Relaxed structures: Fm-3m Ni(111) on Pm-3m Ni3Si(111)

4 cells of Ni(111) on 1 of Ni3Si(111), with [1-10] along [10-1]; the film is strained by −0.3% and −0.3% in the plane and +0.4% along its normal. The learned potential PET-MAD placed the film on the substrate, for up to three pairs of terminations. DFT then relaxed up to 6 Å on each side of the interface, with the rest of the substrate held and the rest of the film rigid, and the same atoms of each slab alone.

The interface (Ni42Si6), relaxed in r2SCAN+rVV10:
48
Lattice="4.8902 0 0 -2.4451 4.235 0 0 0 35.84" pbc="T T F"
Ni 0.002 1.432 6.954
Si 2.444 1.417 6.963
Ni -1.203 3.525 6.959
Ni 1.215 3.525 6.952
Ni 1.216 0.71 8.938
Ni 3.663 0.707 8.933
Si 0.004 2.826 8.899
Ni 2.444 2.828 8.936
Si 0.001 0.002 10.919
Ni -1.222 2.117 10.909
Ni 1.22 2.121 10.911
Ni -0.002 4.234 10.909
Ni -0.001 1.415 12.901
Si 2.444 1.412 12.893
Ni -1.224 3.529 12.899
Ni 1.218 3.53 12.9
Ni 1.22 0.705 14.885
Ni 3.668 0.706 14.886
Si -0.001 2.823 14.889
Ni 2.443 2.824 14.884
Ni -1.223 2.119 16.868
Ni 1.22 2.118 16.869
Ni -0.002 4.233 16.868
Si 2.444 4.234 16.886
Ni -0.003 1.411 18.862
Ni 2.443 1.411 18.906
Ni -1.224 3.528 18.862
Ni 1.221 3.53 18.863
Ni 1.221 0.702 20.872
Ni 3.667 0.704 20.87
Ni 0.002 2.821 20.889
Ni 2.446 2.824 20.872
Ni -1.218 2.113 22.879
Ni 1.227 2.113 22.879
Ni -2.442 4.231 22.861
Ni 0.005 4.231 22.879
Ni 0.012 1.403 24.882
Ni 2.457 1.403 24.882
Ni -1.21 3.52 24.882
Ni 1.235 3.52 24.882
Ni 1.235 0.697 26.892
Ni 3.68 0.697 26.892
Ni 0.012 2.814 26.892
Ni 2.457 2.814 26.892
Ni -1.21 2.108 28.901
Ni 1.235 2.108 28.901
Ni -2.433 4.226 28.901
Ni 0.012 4.226 28.901

The strained slab of Fm-3m Ni(111) alone (Ni24), relaxed in r2SCAN+rVV10:
24
Lattice="4.8902 0 0 -2.4451 4.235 0 0 0 24" pbc="T T F"
Ni -0.004 1.413 6.994
Ni 2.441 1.413 6.994
Ni -1.226 3.53 6.994
Ni 1.219 3.53 6.994
Ni 1.216 0.708 8.98
Ni 3.662 0.708 8.98
Ni -0.006 2.826 8.98
Ni 2.439 2.826 8.98
Ni 1.223 2.116 10.986
Ni 3.668 2.116 10.986
Ni 0 4.234 10.986
Ni 2.445 4.234 10.986
Ni 0.001 1.41 13.005
Ni 2.446 1.41 13.005
Ni -1.221 3.527 13.005
Ni 1.224 3.527 13.005
Ni 1.224 0.704 15.015
Ni 3.669 0.704 15.015
Ni 0.001 2.821 15.015
Ni 2.446 2.821 15.015
Ni -1.221 2.116 17.025
Ni 1.224 2.116 17.025
Ni -2.444 4.233 17.025
Ni 0.001 4.233 17.025
